Relaxed surfaces of Zr3KN4 (R-3m)

Miller indices refer to the conventional cell with roughly a = 3.3 Å, c = 34.9 Å. A slab's termination, or an adsorbate's site, needn't be the most stable one. Unless it was free, the lattice is the bulk crystal's, which may come from another functional.

A (01-18) slab (5 K, 20 N and 15 Zr atoms), relaxed in r2SCAN+rVV10:
40
Lattice="3.2703 0 0 0 13.9347 0 0 0 25.7831" pbc="T T F"
K 1.635 5.498 7.69
N 0 3.053 7.807
Zr 1.635 1.864 8.081
N 0 13.888 8.174
N 0 10.87 8.311
Zr 1.635 12.433 8.341
N 0 7.85 8.397
Zr 1.635 9.183 8.434
N 1.635 1.651 10.181
K 0 3.959 10.418
Zr 0 0.338 10.485
N 1.635 12.515 10.451
Zr 0 7.508 10.573
N 1.635 9.232 10.563
Zr 0 10.85 10.636
N 1.635 6.173 10.794
N 0 0.085 12.58
K 1.635 2.362 12.892
Zr 1.635 5.993 12.921
N 0 7.665 12.89
Zr 1.635 9.33 12.892
N 0 10.995 12.893
Zr 1.635 12.667 12.862
N 0 4.64 13.203
N 1.635 12.486 14.989
Zr 0 7.81 15.147
N 1.635 9.428 15.22
Zr 0 11.152 15.21
Zr 0 4.387 15.298
N 1.635 6.145 15.332
K 0 0.766 15.365
N 1.635 3.074 15.602
Zr 1.635 9.477 17.349
Zr 1.635 6.227 17.442
N 0 10.81 17.386
N 0 7.79 17.472
N 0 4.772 17.609
Zr 1.635 2.86 17.702
N 0 1.672 17.976
K 1.635 13.162 18.093

A (0001) slab (2 K, 8 N and 6 Zr atoms), relaxed in r2SCAN+rVV10:
16
Lattice="3.2703 0 0 0 5.6643 0 0 0 27.2706" pbc="T T F"
K 0 5.592 7.888
N 1.635 0.916 9.892
N 0 3.807 9.95
Zr 0 1.907 10.806
Zr 1.635 4.713 10.89
N 1.635 2.821 12.334
N 0 0.009 12.361
Zr 1.635 0.944 13.635
Zr 0 3.776 13.635
N 0 1.879 14.909
N 1.635 4.731 14.937
Zr 1.635 2.84 16.38
Zr 0 5.646 16.465
N 0 3.746 17.321
N 1.635 0.972 17.379
K 0 1.961 19.382

A (0 1 -1 11) slab (10 K, 40 N and 30 Zr atoms), relaxed in r2SCAN+rVV10:
80
Lattice="6.5406 0 0 1.6351 15.6517 0 0 0 26.155" pbc="T T F"
K 6.541 13.752 7.415
N 4.934 15.583 8.426
N 8.148 15.583 8.426
Zr 1.635 1.179 8.649
Zr 4.906 1.257 8.704
N 3.265 2.889 8.823
N 6.546 2.889 8.823
Zr 1.635 4.393 9.101
Zr 4.905 4.414 9.103
N 3.271 5.866 9.153
N 6.539 5.866 9.153
N 3.269 8.942 9.231
N 6.541 8.95 9.221
Zr 1.634 7.722 9.337
Zr 4.906 7.725 9.339
K 1.671 11.269 9.57
K 4.87 11.27 9.57
N 6.541 13.465 10.43
N 3.27 13.475 10.496
Zr 1.644 14.834 10.474
Zr 4.897 14.834 10.475
N 1.635 0.893 10.764
N 4.906 0.899 10.792
Zr 3.263 2.486 11.121
Zr 6.548 2.486 11.12
N 1.635 4.157 11.206
N 4.905 4.158 11.203
N 1.634 7.218 11.386
N 4.906 7.218 11.388
Zr 3.269 5.871 11.509
Zr 6.542 5.871 11.51
K 3.269 9.413 11.949
K 6.542 9.421 11.938
Zr 3.27 12.953 12.538
Zr 6.541 12.953 12.521
N 1.633 11.581 12.607
N 4.908 11.58 12.608
N 1.63 14.621 12.787
N 4.91 14.621 12.788
Zr 1.635 0.615 13.078
Zr 4.906 0.624 13.077
N 3.265 2.269 13.367
N 6.546 2.269 13.368
N 3.268 5.31 13.547
N 6.543 5.31 13.548
Zr 1.635 3.937 13.634
Zr 4.905 3.937 13.617
K 1.634 7.469 14.217
K 4.907 7.477 14.206
Zr 1.634 11.019 14.645
Zr 4.907 11.019 14.646
N 3.27 9.672 14.767
N 6.541 9.672 14.769
N 6.54 12.733 14.95
N 3.27 12.733 14.952
Zr 1.628 14.404 15.035
Zr 4.913 14.404 15.035
N 1.635 0.339 15.363
N 4.905 0.345 15.391
Zr 3.279 2.056 15.68
Zr 6.531 2.056 15.681
N 1.635 3.425 15.725
N 4.905 3.416 15.659
K 3.306 5.62 16.585
K 6.504 5.622 16.585
Zr 3.269 9.165 16.816
Zr 6.542 9.169 16.818
N 1.635 7.94 16.934
N 4.906 7.949 16.924
N 1.637 11.024 17.002
N 4.904 11.024 17.002
Zr 3.271 12.477 17.052
Zr 6.541 12.498 17.054
N 1.63 14.002 17.332
N 4.911 14.002 17.332
Zr 4.905 0.059 17.506
Zr 3.27 15.633 17.451
N 3.242 1.308 17.73
N 6.568 1.308 17.73
K 1.635 3.139 18.741

A (0 1 -1 11) slab (5 K, 20 N and 15 Zr atoms), relaxed in r2SCAN+rVV10 with the first 13 atoms held:
40
Lattice="3.2703 0 0 1.6351 15.6517 0 0 0 25.5097" pbc="T T F"
K 1.635 15.022 11.373
Zr 3.27 2.944 12.018
N 1.635 1.577 12.068
N 1.635 4.654 12.273
Zr 3.27 6.256 12.432
N 1.635 7.859 12.592
Zr 3.27 9.569 12.846
N 1.635 10.936 12.797
K 3.27 13.143 13.492
Zr 1.635 1.065 14.137
N 1.635 15.349 14.187
N 3.27 2.774 14.392
Zr 1.635 4.377 14.551
N 1.635 5.507 7.863
Zr 3.27 6.748 7.991
N 1.635 8.484 8.117
Zr 3.27 10.007 8.365
N 1.635 11.475 8.435
Zr 3.27 13.384 8.646
N 1.635 14.593 8.571
K 1.635 1.341 8.73
Zr 1.635 4.747 9.84
N 3.27 3.439 9.954
N 3.27 6.504 10.136
Zr 1.635 8.106 10.386
N 3.27 9.764 10.472
N 3.27 12.84 10.687
Zr 1.635 11.504 10.761
N 3.27 6.005 14.731
Zr 1.635 7.71 14.98
N 3.27 9.072 14.957
K 1.635 11.309 15.795
Zr 1.635 14.802 16.213
N 3.27 13.583 16.251
N 1.635 1.046 16.454
Zr 3.27 2.512 16.539
N 1.635 4.045 16.82
Zr 3.27 5.713 16.855
N 1.635 7.062 17.095
K 3.27 8.894 18.132

A (01-15) slab (4 K, 16 N and 12 Zr atoms), relaxed in r2SCAN+rVV10 with the first 11 atoms held:
32
Lattice="3.2703 0 0 1.6351 12.6261 0 0 0 25.9811" pbc="T T F"
N 3.27 9.954 11.333
Zr 1.635 8.391 11.72
N 3.27 6.827 12.108
Zr 1.635 5.131 12.442
N 3.27 3.86 12.948
K 1.635 1.549 13.034
N 1.635 11.863 13.12
Zr 3.27 10.592 13.625
N 1.635 8.896 13.959
Zr 3.27 7.332 14.347
N 1.635 5.769 14.735
K 1.635 2.733 6.334
N 3.27 1.047 7.671
Zr 3.27 12.615 8.342
N 1.635 10.864 8.819
Zr 3.27 9.452 9.254
N 1.635 7.93 9.511
Zr 3.27 6.306 9.988
K 3.27 2.724 10.065
N 1.635 5.009 10.281
N 1.635 0.31 10.421
Zr 1.635 11.709 11.012
Zr 3.27 3.947 15.089
N 1.635 2.772 15.61
N 3.27 10.687 15.777
Zr 1.635 9.402 16.058
K 3.27 0.322 16.257
N 3.27 7.803 16.538
Zr 1.635 6.227 16.813
N 3.27 4.902 17.227
Zr 1.635 3.05 17.781
N 3.27 2.055 18.275

A (01-12) slab (4 K, 16 N and 12 Zr atoms), relaxed in r2SCAN+rVV10:
32
Lattice="3.2703 0 0 0 11.8618 0 0 0 28.3485" pbc="T T F"
N 0 3.392 7.814
Zr 1.635 2.49 8.49
K 0 5.428 9.349
N 0 0.847 9.466
Zr 1.635 11.491 10.198
N 1.635 3.298 10.519
N 0 10.033 10.781
Zr 0 2.246 11.312
Zr 1.635 8.547 11.55
N 1.635 0.588 12.064
N 0 7.293 12.063
K 1.635 5.096 12.674
Zr 0 10.982 12.903
N 0 2.831 13.379
N 1.635 9.428 13.43
Zr 1.635 1.705 14.137
Zr 0 7.903 14.211
N 0 0.18 14.919
N 1.635 6.777 14.969
Zr 1.635 10.488 15.445
K 0 4.511 15.675
N 1.635 2.314 16.286
N 0 9.02 16.284
Zr 0 1.061 16.798
Zr 1.635 7.361 17.037
N 1.635 11.436 17.567
N 0 6.309 17.829
Zr 0 9.978 18.151
N 1.635 8.761 18.882
K 1.635 4.18 18.999
Zr 0 7.118 19.858
N 1.635 6.216 20.534
